Relaxed crystal structures

InGaO (P63/mmc), relaxed in r2SCAN:
{"group": "P6_3/mmc", "cell": {"a": 3.099, "c": 27.595}, "sites": [["In", "4f", "1/3", "2/3", 0.0538], ["Ga", "4e", 0, 0, 0.2049], ["O", "4f", "1/3", "2/3", 0.6792]]}

InGaO (Pbca), relaxed in r2SCAN:
{"group": "Pbca", "cell": {"a": 17.003, "b": 5.334, "c": 5.021}, "sites": [["In", "8c", 0.0463, 0.5833, 0.243], ["Ga", "8c", 0.1929, 0.4386, 0.2921], ["O", "8c", 0.222, 0.3773, 0.65]]}

InGaO (P3m1), relaxed in r2SCAN:
{"group": "P3m1", "cell": {"a": 3.078, "c": 6.771}, "sites": [["O", "1a", 0, 0, 0], ["Ga", "1b", "1/3", "2/3", 0.1127], ["In", "1c", "2/3", "1/3", 0.4972]]}

InGaO (P21/c), relaxed in r2SCAN:
{"group": "P2_1/c", "cell": {"a": 51.248, "b": 5.388, "c": 5.01, "beta": 90.06}, "sites": [["Ga", "4e", 0.0222, 0.4335, 0.0395], ["O", "4e", 0.0321, 0.3782, 0.3973], ["O", "4e", 0.05, 0.8782, 0.3975], ["Ga", "4e", 0.0599, 0.9335, 0.0399], ["Ga", "4e", 0.1042, 0.4333, 0.4619], ["O", "4e", 0.1141, 0.3783, 0.1043], ["O", "4e", 0.132, 0.8783, 0.1046], ["Ga", "4e", 0.142, 0.9332, 0.4623], ["Ga", "4e", 0.1863, 0.4344, 0.0419], ["O", "4e", 0.1961, 0.3778, 0.3999], ["O", "4e", 0.2142, 0.8774, 0.4005], ["Ga", "4e", 0.224, 0.9357, 0.0422], ["In", "4e", 0.2727, 0.0833, -0.0158], ["In", "4e", 0.3039, 0.5809, -0.0096], ["In", "4e", 0.357, 0.0815, 0.4987], ["In", "4e", 0.3885, 0.5815, 0.4995], ["In", "4e", 0.4418, 0.0825, -0.0009], ["In", "4e", 0.4733, 0.5824, 0.0002]]}

In (Cmce), no spin, relaxed in r2SCAN:
{"group": "Cmce", "cell": {"a": 5.137, "b": 8.716, "c": 5.159}, "sites": [["In", "8f", 0, 0.1563, 0.0846]]}

InGaO (Pmma), relaxed in r2SCAN:
{"group": "Pmma", "cell": {"a": 3.862, "b": 3.02, "c": 9.472}, "sites": [["Ga", "2e", 0.25, 0, 0.0822], ["O", "2f", 0.25, 0.5, 0.2067], ["In", "2f", 0.25, 0.5, 0.6428]]}

InGaO (P21/c), relaxed in r2SCAN:
{"group": "P2_1/c", "cell": {"a": 34.126, "b": 5.371, "c": 5.019, "beta": 89.92}, "sites": [["In", "4e", 0.0399, 0.0815, 0.4998], ["In", "4e", 0.0873, 0.5808, 0.4992], ["In", "4e", 0.167, 0.0817, 0.9903], ["In", "4e", 0.2135, 0.5837, 0.9849], ["Ga", "4e", 0.2866, 0.064, 0.5419], ["Ga", "4e", 0.3433, 0.5653, 0.5413], ["Ga", "4e", 0.41, 0.0666, 0.9621], ["Ga", "4e", 0.4667, 0.5665, 0.9615], ["O", "4e", 0.3013, 0.1224, 0.8997], ["O", "4e", 0.3287, 0.6219, 0.8989], ["O", "4e", 0.4249, 0.1213, 0.6047], ["O", "4e", 0.4518, 0.6213, 0.6043]]}
